Relaxed structures from a DFT study of Al(N(CH3)2)(dmap) adsorbed on Al-terminated θ-CuAl2(001)

They can include metastable forms and reference structures, such as a clean host or a free molecule. Learned potentials proposed many of the starting structures, and made any amorphous part.

A slab (Al81C7Cu30H18N2O), relaxed in rev-vdW-DF2 with the first 60 atoms held:
139
Lattice="13.5152 0 0 0 13.5152 0 0 0 25" pbc="T T F"
Al 2.275 0.068 6
Al 5.474 0.428 6
Al 13.447 2.275 6
Al 3.131 2.635 6
Al 7.681 2.771 6
Al 10.88 3.131 6
Al 5.338 4.978 6
Al 8.537 5.338 6
Al 13.087 5.474 6
Al 2.771 5.834 6
Al 10.744 7.681 6
Al 0.428 8.041 6
Al 4.978 8.177 6
Al 8.177 8.537 6
Al 2.635 10.384 6
Al 5.834 10.744 6
Al 10.384 10.88 6
Al 0.068 11.24 6
Al 8.041 13.087 6
Al 11.24 13.447 6
Cu 0 0 7.218
Cu 9.461 1.352 7.218
Cu 5.406 2.703 7.218
Cu 1.352 4.055 7.218
Cu 10.812 5.406 7.218
Cu 6.758 6.758 7.218
Cu 2.703 8.109 7.218
Cu 12.164 9.461 7.218
Cu 8.109 10.812 7.218
Cu 4.055 12.164 7.218
Al 3.987 0.924 8.435
Al 7.186 1.284 8.435
Al 11.736 1.419 8.435
Al 1.419 1.779 8.435
Al 9.393 3.627 8.435
Al 12.591 3.987 8.435
Al 3.627 4.122 8.435
Al 6.826 4.482 8.435
Al 1.284 6.33 8.435
Al 4.482 6.69 8.435
Al 9.033 6.826 8.435
Al 12.232 7.186 8.435
Al 6.69 9.033 8.435
Al 9.889 9.393 8.435
Al 0.924 9.529 8.435
Al 4.122 9.889 8.435
Al 12.096 11.736 8.435
Al 1.779 12.096 8.435
Al 6.33 12.232 8.435
Al 9.529 12.591 8.435
Cu 0 0 9.653
Cu 9.461 1.352 9.653
Cu 5.406 2.703 9.653
Cu 1.352 4.055 9.653
Cu 10.812 5.406 9.653
Cu 6.758 6.758 9.653
Cu 2.703 8.109 9.653
Cu 12.164 9.461 9.653
Cu 8.109 10.812 9.653
Cu 4.055 12.164 9.653
Al 2.289 0.144 10.773
Al 5.516 0.447 10.825
Al 13.418 2.285 10.8
Al 10.878 3.13 10.823
Al 8.511 5.304 10.767
Al 13.094 5.505 10.809
Al 2.801 5.808 10.759
Al 10.725 7.686 10.812
Al 0.423 8.036 10.821
Al 4.977 8.216 10.816
Al 8.19 8.524 10.812
Al 2.615 10.402 10.801
Al 5.835 10.751 10.813
Al 10.39 10.896 10.821
Al 0.076 11.238 10.819
Al 8.024 13.093 10.793
Al 11.219 13.441 10.814
Al 3.173 2.706 10.904
Al 7.66 2.769 10.851
Al 5.346 4.951 10.854
Cu 13.505 0.002 12.116
Cu 9.423 1.38 12.147
Cu 1.322 4.067 12.118
Cu 10.818 5.422 12.107
Cu 6.706 6.796 12.122
Cu 2.7 8.133 12.116
Cu 12.153 9.468 12.136
Cu 8.132 10.803 12.106
Cu 4.06 12.187 12.104
Cu 5.468 2.763 12.224
Al 4.347 6.492 12.925
Al 3.887 0.948 13.016
Al 9.245 3.723 12.992
Al 11.73 1.455 13.092
Al 1.395 1.781 13.085
Al 12.549 3.946 13.081
Al 1.28 6.346 13.09
Al 8.992 6.784 13.102
Al 12.296 7.17 13.081
Al 6.64 9.089 13.082
Al 9.849 9.28 13.067
Al 0.939 9.597 13.088
Al 4.15 9.912 13.088
Al 12.011 11.77 13.078
Al 1.784 12.089 13.067
Al 6.375 12.28 13.055
Al 9.517 12.608 13.09
Al 7.204 1.265 13.267
Al 6.803 4.692 13.347
Al 3.414 3.965 13.434
Al 5.289 2.933 14.927
O 6.751 1.741 15.069
N 6.344 4.554 15.384
H 4.596 5.76 15.565
H 6.137 6.667 15.663
H 8.884 0.231 15.813
H 8.211 3.599 15.768
H 4.249 0.149 15.889
C 5.628 5.726 15.939
H 6.435 13.411 15.941
H 8.213 5.36 16.028
H 2.884 1.264 16.113
C 7.612 4.439 16.137
C 6.862 0.881 16.221
C 8.309 0.685 16.635
C 3.808 0.889 16.571
N 4.744 2.023 16.779
H 8.782 1.643 16.898
H 5.599 5.673 17.044
H 3.216 3.412 17.201
H 7.413 4.301 17.218
C 6.034 1.531 17.328
H 8.369 0.009 17.502
H 3.585 0.408 17.541
H 6.58 2.399 17.727
C 4.11 3 17.691
H 4.81 3.818 17.901
H 5.859 0.822 18.158
H 3.821 2.515 18.639

A slab (Al81C7Cu30H18N2O), relaxed in rev-vdW-DF2 with the first 60 atoms held:
139
Lattice="13.5152 0 0 0 13.5152 0 0 0 25" pbc="T T F"
Al 2.275 0.068 6
Al 5.474 0.428 6
Al 13.447 2.275 6
Al 3.131 2.635 6
Al 7.681 2.771 6
Al 10.88 3.131 6
Al 5.338 4.978 6
Al 8.537 5.338 6
Al 13.087 5.474 6
Al 2.771 5.834 6
Al 10.744 7.681 6
Al 0.428 8.041 6
Al 4.978 8.177 6
Al 8.177 8.537 6
Al 2.635 10.384 6
Al 5.834 10.744 6
Al 10.384 10.88 6
Al 0.068 11.24 6
Al 8.041 13.087 6
Al 11.24 13.447 6
Cu 0 0 7.218
Cu 9.461 1.352 7.218
Cu 5.406 2.703 7.218
Cu 1.352 4.055 7.218
Cu 10.812 5.406 7.218
Cu 6.758 6.758 7.218
Cu 2.703 8.109 7.218
Cu 12.164 9.461 7.218
Cu 8.109 10.812 7.218
Cu 4.055 12.164 7.218
Al 3.987 0.924 8.435
Al 7.186 1.284 8.435
Al 11.736 1.419 8.435
Al 1.419 1.779 8.435
Al 9.393 3.627 8.435
Al 12.591 3.987 8.435
Al 3.627 4.122 8.435
Al 6.826 4.482 8.435
Al 1.284 6.33 8.435
Al 4.482 6.69 8.435
Al 9.033 6.826 8.435
Al 12.232 7.186 8.435
Al 6.69 9.033 8.435
Al 9.889 9.393 8.435
Al 0.924 9.529 8.435
Al 4.122 9.889 8.435
Al 12.096 11.736 8.435
Al 1.779 12.096 8.435
Al 6.33 12.232 8.435
Al 9.529 12.591 8.435
Cu 0 0 9.653
Cu 9.461 1.352 9.653
Cu 5.406 2.703 9.653
Cu 1.352 4.055 9.653
Cu 10.812 5.406 9.653
Cu 6.758 6.758 9.653
Cu 2.703 8.109 9.653
Cu 12.164 9.461 9.653
Cu 8.109 10.812 9.653
Cu 4.055 12.164 9.653
Al 2.298 0.108 10.799
Al 13.472 2.275 10.835
Al 3.14 2.621 10.808
Al 7.687 2.795 10.757
Al 10.941 3.115 10.784
Al 5.316 4.978 10.811
Al 8.533 5.335 10.801
Al 13.108 5.494 10.812
Al 2.791 5.826 10.808
Al 10.736 7.69 10.821
Al 0.433 8.031 10.817
Al 4.985 8.198 10.823
Al 8.204 8.531 10.806
Al 2.624 10.394 10.807
Al 5.821 10.727 10.779
Al 10.404 10.904 10.803
Al 0.089 11.232 10.799
Al 7.983 13.116 10.846
Al 11.251 13.439 10.813
Al 5.468 0.431 10.91
Cu 0.025 0.013 12.115
Cu 9.479 1.355 12.122
Cu 1.355 4.057 12.115
Cu 10.842 5.432 12.115
Cu 6.754 6.789 12.126
Cu 2.722 8.118 12.129
Cu 12.173 9.461 12.117
Cu 8.151 10.814 12.095
Cu 4.038 12.209 12.119
Cu 5.423 2.67 12.18
Al 9.396 3.696 12.996
Al 1.758 12.036 13.038
Al 6.34 12.123 13.05
Al 9.656 12.566 13.024
Al 11.777 1.455 13.1
Al 1.568 1.757 13.057
Al 12.587 3.944 13.085
Al 3.619 4.13 13.093
Al 6.869 4.535 13.06
Al 1.277 6.334 13.097
Al 4.461 6.614 13.082
Al 9.05 6.874 13.097
Al 12.311 7.181 13.088
Al 6.663 9.085 13.078
Al 9.897 9.356 13.09
Al 0.938 9.555 13.102
Al 4.16 9.916 13.087
Al 12.138 11.734 13.115
Al 7.409 1.758 13.314
Al 4.037 0.906 13.354
O 7.295 1.425 15.209
Al 6.216 13.436 15.175
N 4.46 0.641 15.435
H 3.619 12.203 15.547
H 2.441 0.019 15.739
H 5.04 2.667 15.725
H 9.239 1.02 15.819
H 8.982 3.491 15.813
H 8.92 12.322 15.813
H 3.307 2.337 16.01
C 3.469 13.204 15.982
C 4.329 1.936 16.135
C 8.32 1.477 16.235
H 7.782 11.003 16.16
C 8.246 11.907 16.577
C 8.604 2.903 16.662
N 7.183 12.89 16.924
H 7.687 3.388 17.032
H 3.55 13.134 17.082
H 4.517 1.82 17.221
C 7.778 0.655 17.405
H 9.367 2.919 17.456
H 5.815 11.401 17.536
H 8.829 11.655 17.48
H 6.972 1.228 17.891
C 6.295 12.298 17.951
H 8.566 0.455 18.152
H 5.522 13.023 18.235
H 6.876 12.016 18.845

A slab (Al81C7Cu30H18N2O), relaxed in rev-vdW-DF2 with the first 60 atoms held:
139
Lattice="13.5152 0 0 0 13.5152 0 0 0 25" pbc="T T F"
Al 2.275 0.068 6
Al 5.474 0.428 6
Al 13.447 2.275 6
Al 3.131 2.635 6
Al 7.681 2.771 6
Al 10.88 3.131 6
Al 5.338 4.978 6
Al 8.537 5.338 6
Al 13.087 5.474 6
Al 2.771 5.834 6
Al 10.744 7.681 6
Al 0.428 8.041 6
Al 4.978 8.177 6
Al 8.177 8.537 6
Al 2.635 10.384 6
Al 5.834 10.744 6
Al 10.384 10.88 6
Al 0.068 11.24 6
Al 8.041 13.087 6
Al 11.24 13.447 6
Cu 0 0 7.218
Cu 9.461 1.352 7.218
Cu 5.406 2.703 7.218
Cu 1.352 4.055 7.218
Cu 10.812 5.406 7.218
Cu 6.758 6.758 7.218
Cu 2.703 8.109 7.218
Cu 12.164 9.461 7.218
Cu 8.109 10.812 7.218
Cu 4.055 12.164 7.218
Al 3.987 0.924 8.435
Al 7.186 1.284 8.435
Al 11.736 1.419 8.435
Al 1.419 1.779 8.435
Al 9.393 3.627 8.435
Al 12.591 3.987 8.435
Al 3.627 4.122 8.435
Al 6.826 4.482 8.435
Al 1.284 6.33 8.435
Al 4.482 6.69 8.435
Al 9.033 6.826 8.435
Al 12.232 7.186 8.435
Al 6.69 9.033 8.435
Al 9.889 9.393 8.435
Al 0.924 9.529 8.435
Al 4.122 9.889 8.435
Al 12.096 11.736 8.435
Al 1.779 12.096 8.435
Al 6.33 12.232 8.435
Al 9.529 12.591 8.435
Cu 0 0 9.653
Cu 9.461 1.352 9.653
Cu 5.406 2.703 9.653
Cu 1.352 4.055 9.653
Cu 10.812 5.406 9.653
Cu 6.758 6.758 9.653
Cu 2.703 8.109 9.653
Cu 12.164 9.461 9.653
Cu 8.109 10.812 9.653
Cu 4.055 12.164 9.653
Al 2.276 0.086 10.818
Al 5.477 0.427 10.823
Al 13.388 2.307 10.764
Al 3.116 2.625 10.815
Al 7.686 2.78 10.796
Al 5.333 4.973 10.817
Al 8.566 5.285 10.841
Al 2.795 5.83 10.812
Al 0.41 8.004 10.765
Al 4.992 8.198 10.801
Al 8.223 8.528 10.775
Al 2.617 10.392 10.814
Al 5.823 10.736 10.817
Al 10.386 10.918 10.796
Al 0.082 11.229 10.815
Al 8.017 13.111 10.807
Al 11.229 13.448 10.812
Al 10.843 3.182 10.895
Al 13.072 5.465 10.853
Al 10.779 7.661 10.864
Cu 9.456 1.375 12.131
Cu 5.4 2.695 12.118
Cu 1.356 4.085 12.129
Cu 6.746 6.734 12.106
Cu 2.726 8.122 12.101
Cu 12.147 9.481 12.128
Cu 8.082 10.84 12.106
Cu 4.038 12.168 12.137
Cu 0 13.512 12.109
Cu 10.89 5.422 12.231
Al 11.78 1.537 12.982
Al 6.943 4.413 13.027
Al 1.171 6.431 12.984
Al 9.004 6.944 12.996
Al 3.894 0.956 13.084
Al 7.188 1.289 13.111
Al 1.397 1.799 13.082
Al 3.65 4.165 13.091
Al 4.47 6.655 13.085
Al 6.679 9.023 13.075
Al 9.841 9.425 13.057
Al 0.919 9.497 13.09
Al 4.19 9.869 13.079
Al 12.031 11.777 13.077
Al 1.736 12.009 13.078
Al 6.336 12.319 13.078
Al 9.54 12.594 13.09
Al 12.736 3.971 13.328
Al 12.219 7.325 13.287
Al 9.454 3.552 13.391
Al 10.818 5.239 14.895
O 11.566 6.966 15.045
N 12.476 4.27 15.389
H 0.26 5.948 15.587
H 11.402 2.462 15.748
H 12.615 9.379 15.75
H 8.537 7.18 15.772
H 10.332 8.433 15.807
H 13.178 2.298 15.851
H 1.027 4.369 15.909
C 0.1 4.959 16.033
H 7.891 5.537 15.991
C 12.324 2.965 16.071
C 11.186 7.809 16.146
C 8.496 6.325 16.461
C 12.324 8.714 16.577
N 9.862 5.799 16.716
H 13.204 8.126 16.88
H 13.44 5.079 17.12
H 12.289 3.108 17.167
H 9.195 3.851 17.167
C 10.742 6.866 17.264
H 8.034 6.639 17.414
H 12.01 9.345 17.423
C 9.751 4.663 17.657
H 11.63 6.376 17.693
H 10.751 4.303 17.925
H 10.226 7.42 18.071
H 9.218 4.971 18.572

A slab (Al81C7Cu30H18N2O), relaxed in rev-vdW-DF2 with the first 60 atoms held:
139
Lattice="13.5152 0 0 0 13.5152 0 0 0 25" pbc="T T F"
Al 2.275 0.068 6
Al 5.474 0.428 6
Al 13.447 2.275 6
Al 3.131 2.635 6
Al 7.681 2.771 6
Al 10.88 3.131 6
Al 5.338 4.978 6
Al 8.537 5.338 6
Al 13.087 5.474 6
Al 2.771 5.834 6
Al 10.744 7.681 6
Al 0.428 8.041 6
Al 4.978 8.177 6
Al 8.177 8.537 6
Al 2.635 10.384 6
Al 5.834 10.744 6
Al 10.384 10.88 6
Al 0.068 11.24 6
Al 8.041 13.087 6
Al 11.24 13.447 6
Cu 0 0 7.218
Cu 9.461 1.352 7.218
Cu 5.406 2.703 7.218
Cu 1.352 4.055 7.218
Cu 10.812 5.406 7.218
Cu 6.758 6.758 7.218
Cu 2.703 8.109 7.218
Cu 12.164 9.461 7.218
Cu 8.109 10.812 7.218
Cu 4.055 12.164 7.218
Al 3.987 0.924 8.435
Al 7.186 1.284 8.435
Al 11.736 1.419 8.435
Al 1.419 1.779 8.435
Al 9.393 3.627 8.435
Al 12.591 3.987 8.435
Al 3.627 4.122 8.435
Al 6.826 4.482 8.435
Al 1.284 6.33 8.435
Al 4.482 6.69 8.435
Al 9.033 6.826 8.435
Al 12.232 7.186 8.435
Al 6.69 9.033 8.435
Al 9.889 9.393 8.435
Al 0.924 9.529 8.435
Al 4.122 9.889 8.435
Al 12.096 11.736 8.435
Al 1.779 12.096 8.435
Al 6.33 12.232 8.435
Al 9.529 12.591 8.435
Cu 0 0 9.653
Cu 9.461 1.352 9.653
Cu 5.406 2.703 9.653
Cu 1.352 4.055 9.653
Cu 10.812 5.406 9.653
Cu 6.758 6.758 9.653
Cu 2.703 8.109 9.653
Cu 12.164 9.461 9.653
Cu 8.109 10.812 9.653
Cu 4.055 12.164 9.653
Al 2.275 0.094 10.811
Al 5.499 0.445 10.817
Al 13.421 2.284 10.807
Al 3.125 2.623 10.801
Al 7.685 2.798 10.797
Al 10.889 3.125 10.808
Al 8.521 5.318 10.817
Al 13.085 5.499 10.802
Al 2.822 5.835 10.81
Al 10.728 7.687 10.81
Al 0.418 8.033 10.815
Al 4.982 8.193 10.772
Al 8.203 8.521 10.803
Al 2.599 10.403 10.793
Al 5.825 10.741 10.81
Al 10.391 10.897 10.815
Al 0.074 11.242 10.817
Al 8.024 13.103 10.816
Al 11.237 13.431 10.812
Al 5.349 4.986 10.9
Cu 0.002 0.008 12.125
Cu 9.468 1.34 12.103
Cu 5.415 2.752 12.14
Cu 1.312 4.071 12.094
Cu 10.809 5.405 12.107
Cu 2.694 8.115 12.126
Cu 12.153 9.466 12.121
Cu 8.116 10.836 12.122
Cu 4.061 12.205 12.118
Cu 6.728 6.742 12.176
Al 9.339 3.623 13.036
Al 3.555 4.242 12.99
Al 1.178 6.356 13.041
Al 6.66 9.103 13.017
Al 3.919 0.979 13.05
Al 7.202 1.322 13.116
Al 11.745 1.463 13.09
Al 1.432 1.802 13.097
Al 12.562 3.952 13.093
Al 9.047 6.851 13.087
Al 12.214 7.192 13.114
Al 9.866 9.343 13.084
Al 0.915 9.587 13.084
Al 4.131 9.961 13.051
Al 12.057 11.752 13.093
Al 1.773 12.064 13.091
Al 6.361 12.34 13.086
Al 9.575 12.593 13.095
Al 6.898 4.482 13.277
Al 4.603 7.236 13.368
O 6.358 4.701 15.147
Al 4.562 5.077 15.146
N 4.534 6.983 15.461
H 2.404 7.044 15.561
H 6.628 7.238 15.722
H 4.907 2.221 15.777
H 3.2 8.624 15.769
H 8.977 4.419 15.869
H 7.011 2.921 15.984
C 3.279 7.547 16.004
H 5.653 8.699 16.04
H 3.192 2.499 16.132
C 5.684 7.602 16.152
C 6.902 3.983 16.279
C 4.205 2.572 16.547
C 8.255 4.535 16.69
N 4.496 3.99 16.899
H 8.182 5.605 16.941
H 3.239 7.432 17.103
H 5.664 7.37 17.235
H 4.294 1.94 17.447
C 5.886 4.126 17.417
H 2.503 4.429 17.441
H 8.639 3.988 17.566
C 3.505 4.462 17.891
H 5.975 5.133 17.855
H 6.075 3.382 18.212
H 3.736 5.495 18.182
H 3.519 3.82 18.787
